Relaxed structures from a DFT study of interstitial H near the interface of monoclinic HfO2(001) on amorphous SiO2

They can include metastable forms and reference structures, such as a clean host or a free molecule. Learned potentials proposed many of the starting structures, and made any amorphous part.

A periodic cell (HHf50O178Si39, net moment 1 μB), relaxed in r2SCAN:
268
Lattice="11.4649 0 0 0.1224 11.5557 0 0 0 26.6217" pbc="T T T"
O 10.556 1.766 0.074
O 0.506 4.102 0.079
O 2.907 8.644 0.099
O 8.023 8.796 0.118
O 3.519 11.294 0.122
O 1.175 6.721 0.167
O 6.075 4.183 0.299
O 2.756 2.257 0.451
O 9.597 5.294 0.528
O 0.566 9.265 0.476
O 7.468 0.264 0.582
Hf 5.705 11.412 0.706
O 5.488 7.012 0.774
Hf 3.576 6.774 0.964
Hf 10.007 9.103 1.069
Hf 7.678 4.498 1.247
Hf 0.823 2.221 1.316
Hf 9.143 0.831 1.385
Hf 4.684 3.167 1.38
Hf 0.131 5.581 1.576
Hf 2.429 10.093 1.577
O 3.59 4.891 1.74
Hf 6.841 7.999 1.709
O 1.183 0.261 1.764
O 8.252 2.695 1.764
O 10.56 7.348 1.903
O 5.896 9.746 1.916
O 5.461 1.441 2.356
O 10.128 10.681 2.375
O 7.743 6.167 2.474
O 0.901 3.853 2.566
O 3.324 8.35 2.571
O 10.64 1.743 2.704
O 6.271 4.023 2.825
O 1.682 6.311 2.796
O 8.618 8.685 2.756
O 3.865 10.958 2.799
O 3.502 2.84 3.214
O 10.33 5.139 3.234
O 8.12 0.551 3.264
O 1.246 9.73 3.262
O 5.903 7.588 3.51
Hf 0.254 0.077 3.633
Hf 7.153 2.295 3.682
Hf 2.603 4.634 3.697
Hf 9.495 6.963 3.714
Hf 4.854 9.359 3.771
Hf 3.983 1.058 4.047
Hf 10.886 3.33 4.133
Hf 1.786 7.95 4.124
Hf 8.674 10.327 4.118
Hf 6.319 5.687 4.188
O 1.991 0.72 4.475
O 8.854 3.045 4.491
O 4.322 5.397 4.473
O 11.229 7.59 4.521
O 6.669 10.029 4.483
O 5.881 1.325 5.037
O 10.56 10.586 5.036
O 1.34 3.63 5.111
O 8.231 5.941 5.118
O 3.662 8.255 5.167
O 11.181 1.492 5.333
O 6.609 3.797 5.39
O 2.062 6.086 5.407
O 8.961 8.394 5.388
O 4.396 10.728 5.37
O 3.616 2.064 5.91
O 10.513 4.378 5.945
O 1.374 8.977 5.922
O 8.29 11.319 5.936
O 5.963 6.595 6.062
Hf 1.616 1.739 6.297
Hf 8.501 4.056 6.339
Hf 10.862 8.63 6.333
Hf 6.292 10.963 6.316
Hf 3.93 6.361 6.379
Hf 9.929 0.422 6.702
Hf 5.337 2.759 6.723
Hf 0.779 5.059 6.779
Hf 7.714 7.35 6.794
Hf 3.116 9.657 6.753
O 8.986 2.24 7.129
O 4.377 4.54 7.145
O 6.729 9.126 7.114
O 2.165 11.452 7.072
O 11.316 6.856 7.215
O 10.896 10.278 7.64
O 6.222 1.054 7.665
O 1.665 3.356 7.721
O 8.587 5.653 7.769
O 4.014 7.957 7.774
O 4.794 10.52 7.949
O 0.112 1.291 7.951
O 7.031 3.626 7.998
O 2.451 5.922 8.04
O 9.362 8.196 8.04
O 8.841 0.083 8.518
O 4.287 2.433 8.548
O 2.012 9.296 8.513
O 11.161 4.708 8.619
O 6.679 7.034 8.694
Hf 7.925 1.872 8.904
Hf 1.099 11.113 8.885
Hf 3.328 4.211 8.978
Hf 5.676 8.806 8.953
Hf 10.24 6.516 9.066
Hf 4.713 0.6 9.293
Hf 0.172 2.896 9.374
Hf 7.111 5.204 9.436
Hf 9.388 9.835 9.356
Hf 2.504 7.555 9.457
O 2.718 0.242 9.686
O 7.402 9.536 9.733
O 9.648 2.437 9.873
O 5.103 4.889 9.868
O 0.537 7.105 9.918
O 11.266 10.123 10.208
O 6.602 0.838 10.257
O 2.033 3.172 10.309
O 8.973 5.382 10.405
O 4.438 7.73 10.401
O 0.468 0.99 10.549
O 7.343 3.291 10.54
O 5.147 10.228 10.525
O 2.836 5.599 10.641
O 9.697 7.915 10.733
O 4.327 1.616 11.083
O 2.118 8.846 11.113
O 8.975 10.959 11.14
O 11.262 3.871 11.263
Hf 2.321 1.203 11.537
O 6.722 6.111 11.527
Hf 9.223 3.624 11.594
Hf 4.717 5.917 11.636
Hf 7.069 10.456 11.61
Hf 0.121 8.254 11.71
Hf 6.141 2.193 11.799
Hf 10.758 11.535 11.833
Hf 3.86 9.467 11.909
Hf 1.563 4.588 12.037
Hf 8.423 7.024 12.371
O 7.54 8.755 12.377
O 3.04 11.146 12.377
O 5.013 3.846 12.502
O 1.47 6.88 12.573
O 11.011 9.836 12.717
O 9.648 1.654 12.805
O 2.541 2.884 12.849
O 7.218 0.666 12.887
O 4.013 7.718 13.017
O 0.702 0.661 13.149
O 7.615 3.073 13.056
O 9.365 4.934 13.094
O 5.471 10.494 13.099
O 10.493 7.073 13.178
O 3.294 5.394 13.281
Si 3.999 3.084 13.548
O 4.78 1.581 13.619
Si 2.72 6.886 13.597
Si 8.257 1.705 13.654
O 0.489 4.782 13.668
Si 10.598 5.585 13.941
Si 5.036 0.032 14.251
O 1.602 9.825 14.271
O 8.076 6.92 14.354
Si 0.839 11.294 14.467
O 3.862 3.493 15.062
O 2.294 7.402 15.078
O 3.939 11.006 15.1
O 10.794 11.041 15.061
O 8.205 1.677 15.28
O 6.143 0.239 15.399
O 10.405 5.391 15.543
Si 1.596 8.795 15.538
O 8.942 9.135 15.519
O 1.536 0.42 15.713
Si 8.22 7.68 15.749
O 11.505 8.64 15.933
Si 10.337 9.781 15.986
Si 6.889 1.388 16.236
Si 2.902 11.115 16.316
O 5.995 2.744 16.424
O 6.758 7.868 16.393
Si 4.597 3.582 16.482
O 4.765 5.166 16.745
O 2.416 9.598 16.7
O 9.032 6.933 16.973
Si 10.248 5.877 17.072
O 3.537 2.978 17.532
O 10.21 10.313 17.493
O 3.417 0.321 17.58
O 0.151 6.585 17.571
O 4.562 7.718 17.637
O 7.197 0.794 17.711
Si 6.073 8.329 17.762
Si 4.197 6.154 17.901
O 6.303 9.917 17.855
O 2.619 5.99 18.111
O 9.998 4.714 18.221
Si 3.073 1.695 18.378
O 1.492 1.712 18.687
Si 7.016 11.089 18.713
Si 1.205 6.372 18.767
Si 10.048 10.58 19.061
O 4.982 5.66 19.226
O 6.648 7.709 19.164
O 10.731 0.369 19.436
O 8.452 10.686 19.374
O 1.347 7.722 19.629
O 3.955 1.734 19.715
Si 10.702 4.393 19.679
O 0.652 5.185 19.718
Si 0.368 1.474 19.833
O 10.738 9.377 19.912
O 5.928 11.383 19.872
O 10.996 2.839 19.967
Si 6.136 6.444 20.03
O 7.383 5.473 20.313
Si 0.723 8.92 20.484
O 1.802 10.139 20.455
Si 4.802 0.782 20.698
O 9.792 4.87 20.937
O 1.164 1.02 21.196
O 5.822 1.702 21.535
Si 8.317 5.015 21.546
O 5.442 6.831 21.455
Si 2.171 11.256 21.584
O 3.779 11.544 21.569
O 5.195 4.195 21.941
O 0.547 8.471 22.043
O 7.726 3.6 22.133
Si 6.222 3.011 22.367
Si 4.989 5.697 22.521
O 8.28 6.184 22.701
O 1.659 10.625 23.02
O 3.507 5.833 23.08
Si 0.757 9.314 23.404
O 5.947 5.821 23.822
O 6.043 2.524 23.908
Si 7.343 6.565 23.984
O 10.738 9.654 24.006
O 10.216 0.627 24.289
O 7.144 8.127 24.293
O 11.48 2.842 24.43
O 1.659 4.828 24.392
O 8.28 10.38 24.487
O 3.556 1.378 24.579
Si 3.205 5.208 24.56
O 1.359 8.383 24.584
O 10.59 5.262 24.693
Si 9.808 10.741 24.788
Si 4.785 2.431 24.902
O 4.06 3.868 24.902
H 10.325 8.031 24.931
Si 0.357 4.275 25.085
Si 11.215 1.479 25.219
O 8.058 5.912 25.296
Si 7.296 9.384 25.328
O 1.183 0.773 25.593
Si 9.609 6.005 25.707
O 3.509 6.248 25.702
O 10.118 7.591 25.778
O 5.963 10.14 25.761
Si 2.769 1.009 25.959
Si 1.431 8.203 26.194
O 5.221 1.838 26.367
O 9.979 10.729 26.395

A periodic cell (HHf50O178Si39, charge -1), relaxed in r2SCAN:
268
Lattice="11.4649 0 0 0.1224 11.5557 0 0 0 26.6217" pbc="T T T"
O 0.576 4.14 0.015
O 2.948 8.71 0.047
O 10.503 1.941 0.109
O 7.973 8.808 0.086
O 3.465 11.332 0.129
O 6.033 4.151 0.293
O 1.346 6.786 0.274
O 0.608 9.326 0.427
O 2.746 2.311 0.491
O 9.552 5.012 0.576
O 7.416 0.283 0.662
O 5.502 7.005 0.718
Hf 5.675 11.402 0.671
Hf 10.026 9.03 0.802
Hf 3.579 6.797 0.9
Hf 0.756 2.271 1.225
Hf 7.639 4.468 1.26
Hf 9.13 0.794 1.408
Hf 4.641 3.179 1.385
Hf 0.082 5.679 1.533
Hf 2.396 10.113 1.553
Hf 6.835 8.003 1.676
O 1.184 0.337 1.803
O 8.213 2.677 1.83
O 3.57 4.934 1.752
O 5.828 9.725 1.882
O 10.645 7.428 2.063
O 5.409 1.451 2.369
O 10.116 10.677 2.447
O 0.857 3.817 2.521
O 7.722 6.157 2.47
O 3.256 8.34 2.543
O 10.784 1.765 2.743
O 8.567 8.67 2.737
O 6.218 4.024 2.84
O 3.823 10.954 2.804
O 1.589 6.271 2.868
O 3.456 2.849 3.216
O 10.314 5.162 3.242
O 8.116 0.556 3.309
O 1.223 9.737 3.265
O 5.848 7.571 3.477
Hf 0.173 0.002 3.645
Hf 7.117 2.287 3.676
Hf 2.571 4.641 3.688
Hf 9.477 6.999 3.705
Hf 4.815 9.344 3.742
Hf 3.936 1.06 4.026
Hf 10.825 3.392 4.129
Hf 1.732 7.939 4.119
Hf 8.66 10.294 4.082
Hf 6.288 5.695 4.171
O 1.909 0.777 4.428
O 8.822 3.065 4.497
O 4.286 5.391 4.483
O 6.628 10.027 4.456
O 11.203 7.562 4.607
O 5.829 1.313 5.038
O 1.272 3.643 5.092
O 8.188 5.937 5.13
O 10.532 10.547 5.073
O 3.618 8.248 5.152
O 11.115 1.476 5.337
O 6.571 3.784 5.394
O 2.037 6.082 5.435
O 8.926 8.395 5.392
O 4.349 10.722 5.356
O 3.565 2.065 5.902
O 1.343 8.985 5.929
O 8.258 11.298 5.936
O 10.472 4.394 5.966
O 5.929 6.607 6.055
Hf 1.558 1.741 6.272
Hf 8.454 4.065 6.339
Hf 6.262 10.963 6.285
Hf 3.902 6.36 6.374
Hf 10.831 8.628 6.352
Hf 9.883 0.418 6.701
Hf 5.293 2.75 6.708
Hf 3.087 9.658 6.735
Hf 0.748 5.068 6.783
Hf 7.682 7.347 6.785
O 8.944 2.24 7.125
O 4.349 4.538 7.147
O 6.696 9.125 7.106
O 2.123 11.455 7.051
O 11.304 6.863 7.257
O 6.194 1.056 7.659
O 1.634 3.363 7.713
O 10.864 10.287 7.663
O 8.561 5.658 7.781
O 3.986 7.964 7.768
O 4.766 10.526 7.938
O 0.082 1.299 7.952
O 6.998 3.636 7.999
O 9.335 8.198 8.048
O 2.43 5.925 8.054
O 8.809 0.088 8.529
O 4.258 2.432 8.545
O 1.99 9.303 8.517
O 11.135 4.711 8.634
O 6.646 7.035 8.691
Hf 7.897 1.88 8.895
Hf 5.653 8.812 8.937
Hf 1.075 11.12 8.874
Hf 3.307 4.213 8.973
Hf 10.22 6.52 9.074
Hf 4.695 0.599 9.28
Hf 0.151 2.897 9.368
Hf 7.091 5.208 9.431
Hf 2.483 7.56 9.45
Hf 9.373 9.841 9.354
O 2.698 0.248 9.677
O 7.385 9.531 9.731
O 9.625 2.448 9.866
O 5.084 4.896 9.865
O 0.52 7.104 9.933
O 11.252 10.123 10.214
O 6.583 0.835 10.252
O 2.014 3.171 10.309
O 8.95 5.387 10.417
O 4.415 7.733 10.396
O 0.449 0.992 10.547
O 7.321 3.294 10.536
O 5.128 10.23 10.516
O 2.817 5.598 10.645
O 9.681 7.914 10.749
O 4.312 1.617 11.077
O 2.102 8.846 11.119
O 8.963 10.953 11.145
O 11.247 3.872 11.267
Hf 2.308 1.207 11.526
O 6.706 6.121 11.539
Hf 9.208 3.63 11.586
Hf 4.703 5.922 11.629
Hf 7.055 10.45 11.601
Hf 0.112 8.249 11.718
Hf 6.128 2.189 11.789
Hf 10.75 11.526 11.833
Hf 3.845 9.467 11.901
Hf 1.551 4.587 12.035
Hf 8.417 7.026 12.377
O 7.528 8.755 12.386
O 3.032 11.15 12.367
O 5.006 3.848 12.488
O 1.463 6.881 12.583
O 11.004 9.833 12.726
O 9.642 1.652 12.79
O 7.208 0.663 12.879
O 2.536 2.885 12.852
O 7.605 3.069 13.047
O 4.006 7.723 13.017
O 0.701 0.662 13.143
O 9.353 4.926 13.104
O 5.464 10.496 13.088
O 10.492 7.061 13.183
O 3.29 5.396 13.281
Si 3.997 3.091 13.54
O 4.778 1.585 13.615
Si 8.252 1.701 13.636
Si 2.717 6.887 13.599
O 0.483 4.777 13.672
Si 10.589 5.572 13.949
Si 5.04 0.035 14.241
O 1.608 9.825 14.271
O 8.118 6.941 14.376
Si 0.849 11.298 14.461
O 3.893 3.515 15.052
O 2.299 7.404 15.082
O 3.945 11.005 15.088
O 10.805 11.051 15.054
O 8.219 1.67 15.261
O 6.149 0.237 15.39
Si 1.606 8.8 15.542
O 10.401 5.361 15.553
O 8.956 9.161 15.57
O 1.549 0.423 15.707
Si 8.27 7.684 15.778
O 11.517 8.653 15.947
Si 10.361 9.807 16.007
Si 6.91 1.379 16.223
Si 2.917 11.121 16.311
O 6.018 2.734 16.418
O 6.806 7.828 16.429
Si 4.629 3.587 16.472
O 2.436 9.604 16.697
O 4.818 5.165 16.75
O 9.113 6.953 16.991
Si 10.305 5.867 17.083
O 3.557 2.984 17.509
O 0.249 6.536 17.522
O 10.282 10.377 17.501
O 3.45 0.327 17.564
O 7.251 0.784 17.686
O 4.617 7.711 17.678
Si 6.132 8.316 17.795
Si 4.269 6.139 17.93
O 6.378 9.903 17.859
O 2.696 5.952 18.151
O 10.051 4.738 18.266
Si 3.124 1.701 18.372
O 1.553 1.717 18.708
Si 7.09 11.086 18.705
Si 1.273 6.386 18.757
Si 10.124 10.617 19.078
O 5.085 5.638 19.231
O 6.716 7.707 19.195
O 8.523 10.7 19.372
O 10.782 0.415 19.469
O 1.428 7.782 19.532
O 4.052 1.756 19.675
Si 10.76 4.427 19.73
O 0.687 5.26 19.758
Si 0.443 1.496 19.875
O 10.83 9.408 19.895
O 6.004 11.393 19.855
O 11.1 2.879 20.005
Si 6.211 6.439 20.064
O 7.46 5.483 20.371
Si 0.828 8.954 20.447
O 1.896 10.187 20.402
Si 4.896 0.813 20.672
O 9.848 4.869 20.996
O 1.256 1.028 21.218
O 3.762 0.024 21.542
O 5.922 1.738 21.491
O 5.49 6.84 21.467
Si 8.378 5.025 21.623
Si 2.283 11.26 21.576
O 5.254 4.213 21.947
O 0.697 8.468 21.985
O 7.777 3.611 22.203
Si 6.267 3.023 22.385
Si 5.04 5.711 22.541
O 8.329 6.184 22.774
O 3.534 5.838 23.036
O 1.872 10.576 22.995
Si 0.812 9.354 23.345
O 10.857 9.962 23.709
O 5.986 5.831 23.846
O 5.999 2.5 23.9
Si 7.38 6.592 24.046
O 1.609 4.889 24.308
O 7.132 8.162 24.262
O 10.126 0.608 24.429
O 11.47 2.834 24.389
Si 3.168 5.223 24.504
O 8.302 10.446 24.544
O 3.477 1.401 24.583
O 1.319 8.401 24.564
O 10.492 5.186 24.705
Si 4.733 2.436 24.887
O 4.006 3.871 24.852
Si 9.884 10.589 24.921
Si 0.329 4.284 25.023
Si 11.107 1.525 25.239
Si 7.298 9.427 25.287
O 8.053 5.985 25.4
H 10.013 9.141 25.496
O 3.514 6.256 25.639
O 1.112 0.93 25.747
O 5.948 10.178 25.721
Si 9.613 5.923 25.835
Si 2.735 1.065 25.992
Si 1.465 8.237 26.159
O 10.308 7.27 26.259
O 5.158 1.833 26.352
O 9.969 10.989 26.585

A periodic cell (HHf50O178Si39, charge -1), relaxed in r2SCAN:
268
Lattice="11.4649 0 0 0.1224 11.5557 0 0 0 26.6217" pbc="T T T"
O 10.478 1.766 0.146
O 0.464 4.055 0.106
O 2.743 8.6 0.07
O 3.419 11.335 0.082
O 6.238 4.215 0.338
O 1.261 6.664 0.303
O 2.779 2.313 0.523
O 9.574 5.366 0.517
O 8.643 7.666 0.467
O 7.428 0.266 0.59
O 0.61 9.388 0.62
Hf 5.659 11.416 0.647
O 5.466 7.046 0.717
Hf 3.524 6.816 0.874
Hf 10.094 8.988 1.115
Hf 0.785 2.218 1.238
Hf 7.843 4.485 1.308
Hf 9.093 0.755 1.411
Hf 4.772 3.239 1.396
Hf 2.423 10.056 1.501
Hf 0.14 5.546 1.619
Hf 6.933 7.897 1.591
O 1.216 0.309 1.792
O 3.626 4.923 1.756
O 5.985 9.695 1.755
O 8.333 2.655 1.85
O 10.761 7.346 2.131
O 5.496 1.452 2.349
O 10.152 10.704 2.427
O 3.32 8.345 2.545
O 0.934 3.752 2.574
O 7.774 6.104 2.583
O 3.96 10.947 2.716
O 10.831 1.735 2.77
O 8.649 8.674 2.828
O 6.297 3.996 2.861
O 1.671 6.236 2.892
O 3.576 2.846 3.23
O 10.305 5.071 3.246
O 8.125 0.528 3.288
O 1.287 9.725 3.293
O 5.941 7.557 3.44
Hf 7.16 2.28 3.701
Hf 2.656 4.609 3.701
Hf 4.893 9.313 3.678
Hf 0.375 11.546 3.656
Hf 9.517 6.956 3.755
Hf 4.01 1.03 3.995
Hf 1.795 7.919 4.126
Hf 8.691 10.296 4.127
Hf 10.884 3.332 4.171
Hf 6.347 5.686 4.188
O 1.978 0.776 4.408
O 8.875 3.007 4.541
O 4.349 5.383 4.496
O 6.676 10.014 4.459
O 11.257 7.514 4.637
O 5.882 1.293 5.037
O 1.335 3.626 5.12
O 3.686 8.236 5.133
O 10.577 10.54 5.069
O 8.251 5.913 5.18
O 4.393 10.701 5.321
O 11.187 1.452 5.358
O 6.627 3.765 5.415
O 8.981 8.372 5.429
O 2.095 6.068 5.457
O 3.626 2.036 5.902
O 1.396 8.956 5.934
O 10.523 4.373 5.985
O 8.296 11.297 5.956
O 5.982 6.606 6.06
Hf 1.63 1.727 6.284
Hf 6.288 10.946 6.287
Hf 8.504 4.043 6.367
Hf 3.956 6.348 6.382
Hf 10.884 8.6 6.369
Hf 9.934 0.403 6.72
Hf 5.337 2.736 6.718
Hf 3.14 9.641 6.719
Hf 0.802 5.051 6.796
Hf 7.729 7.332 6.812
O 2.165 11.432 7.044
O 6.737 9.114 7.113
O 9.006 2.225 7.16
O 4.395 4.525 7.158
O 11.351 6.844 7.28
O 6.233 1.037 7.665
O 1.679 3.343 7.724
O 10.905 10.268 7.667
O 8.601 5.638 7.815
O 4.028 7.953 7.765
O 4.8 10.515 7.93
O 0.129 1.277 7.965
O 7.042 3.614 8.019
O 2.474 5.908 8.071
O 9.378 8.178 8.065
O 8.854 0.071 8.541
O 4.294 2.416 8.548
O 2.032 9.285 8.511
O 11.176 4.691 8.65
O 6.679 7.021 8.707
Hf 7.936 1.859 8.914
Hf 5.686 8.799 8.941
Hf 1.115 11.096 8.879
Hf 3.344 4.197 8.985
Hf 10.257 6.5 9.09
Hf 4.729 0.587 9.284
Hf 0.183 2.877 9.379
Hf 9.404 9.821 9.367
Hf 7.122 5.192 9.454
Hf 2.513 7.549 9.455
O 2.732 0.236 9.676
O 7.411 9.529 9.732
O 9.658 2.421 9.896
O 5.113 4.872 9.881
O 0.554 7.089 9.949
O 11.284 10.112 10.221
O 6.61 0.825 10.265
O 2.042 3.159 10.312
O 8.981 5.38 10.448
O 4.443 7.72 10.4
O 5.154 10.219 10.518
O 0.483 0.974 10.554
O 7.356 3.28 10.556
O 2.848 5.584 10.661
O 9.71 7.915 10.741
O 4.338 1.609 11.078
O 2.129 8.841 11.118
O 8.985 10.944 11.153
O 11.274 3.849 11.282
Hf 2.335 1.192 11.528
O 6.724 6.099 11.532
Hf 9.236 3.609 11.613
Hf 4.72 5.907 11.644
Hf 7.077 10.444 11.608
Hf 0.136 8.253 11.719
Hf 6.149 2.181 11.804
Hf 10.768 11.529 11.838
Hf 3.872 9.454 11.905
Hf 1.573 4.576 12.04
Hf 8.431 7.007 12.358
O 7.542 8.738 12.367
O 3.051 11.135 12.371
O 5.02 3.835 12.515
O 1.48 6.884 12.592
O 11.02 9.835 12.729
O 9.652 1.639 12.826
O 2.547 2.871 12.847
O 7.221 0.653 12.896
O 4.027 7.708 13.019
O 7.619 3.06 13.071
O 9.381 4.914 13.119
O 5.478 10.479 13.102
O 0.71 0.656 13.152
O 10.496 7.064 13.168
O 3.303 5.387 13.297
Si 4.001 3.066 13.55
O 4.784 1.565 13.614
Si 2.734 6.881 13.607
Si 8.257 1.691 13.669
O 0.506 4.78 13.675
Si 10.617 5.586 13.942
Si 5.037 0.019 14.251
O 8.056 6.905 14.335
O 1.613 9.825 14.274
Si 0.84 11.289 14.469
O 3.845 3.452 15.067
O 2.317 7.408 15.087
O 3.937 10.998 15.099
O 10.797 11.032 15.067
O 8.197 1.668 15.295
O 6.136 0.234 15.405
O 10.443 5.438 15.544
Si 1.607 8.797 15.541
O 8.953 9.103 15.503
O 1.536 0.424 15.711
Si 8.187 7.669 15.728
O 11.515 8.631 15.92
Si 10.338 9.763 15.982
Si 6.876 1.383 16.25
O 6.721 7.907 16.347
Si 2.903 11.123 16.318
O 5.984 2.745 16.432
Si 4.583 3.583 16.483
O 4.724 5.177 16.705
O 2.411 9.61 16.708
O 8.947 6.886 16.958
Si 10.209 5.887 17.072
O 3.53 2.994 17.546
O 10.191 10.289 17.487
O 3.427 0.337 17.57
O 11.502 6.673 17.642
O 4.521 7.727 17.581
O 7.176 0.781 17.721
Si 6.039 8.314 17.739
Si 4.115 6.171 17.842
O 6.288 9.897 17.886
O 2.526 6.038 17.993
O 10.001 4.667 18.159
Si 3.074 1.701 18.386
O 1.493 1.708 18.682
Si 7.006 11.076 18.732
Si 1.158 6.401 18.763
O 6.593 7.63 19.113
Si 10.049 10.568 19.058
O 4.831 5.659 19.193
O 10.731 0.365 19.41
O 8.451 10.678 19.373
Si 10.684 4.379 19.634
O 3.963 1.738 19.714
O 0.637 5.17 19.676
O 1.36 7.715 19.661
Si 0.364 1.469 19.828
O 10.752 9.373 19.899
O 5.925 11.383 19.892
O 10.986 2.833 19.953
Si 6.045 6.372 19.978
O 7.255 5.329 20.169
Si 0.729 8.925 20.508
O 1.808 10.147 20.459
Si 4.806 0.798 20.715
O 9.727 4.891 20.83
O 1.157 1.025 21.189
Si 8.244 5.048 21.426
O 5.396 6.787 21.408
O 5.838 1.728 21.525
O 3.651 0.015 21.582
Si 2.164 11.261 21.602
O 5.2 4.197 22.01
O 7.733 3.65 22.131
O 0.536 8.493 22.055
Si 6.247 3.023 22.387
O 8.167 6.356 22.39
Si 5.006 5.714 22.566
O 1.642 10.647 23.025
O 3.497 5.801 23.081
Si 0.701 9.342 23.43
Si 7.367 6.861 23.734
O 6.033 5.943 23.795
O 6.875 8.421 23.783
O 6.075 2.49 23.914
O 10.695 9.785 23.931
O 8.201 10.575 24.273
O 10.143 0.674 24.378
O 1.628 4.684 24.43
O 11.094 3.06 24.487
Si 3.156 5.161 24.543
O 3.537 1.434 24.592
O 1.342 8.457 24.603
Si 9.716 10.748 24.777
Si 4.807 2.443 24.899
O 4.12 3.893 24.887
O 10.661 5.649 24.935
Si 6.991 9.654 24.877
O 8.313 6.511 24.965
Si 0.211 4.446 25.136
Si 11.059 1.649 25.228
O 5.774 10.559 25.414
O 1.118 1.142 25.66
O 3.484 6.217 25.656
Si 9.62 6.572 25.936
Si 2.751 1.12 25.98
O 10.731 7.844 26.04
H 7.436 8.998 26.1
Si 1.105 8.153 26.202
O 5.217 1.893 26.384
O 9.772 10.611 26.402
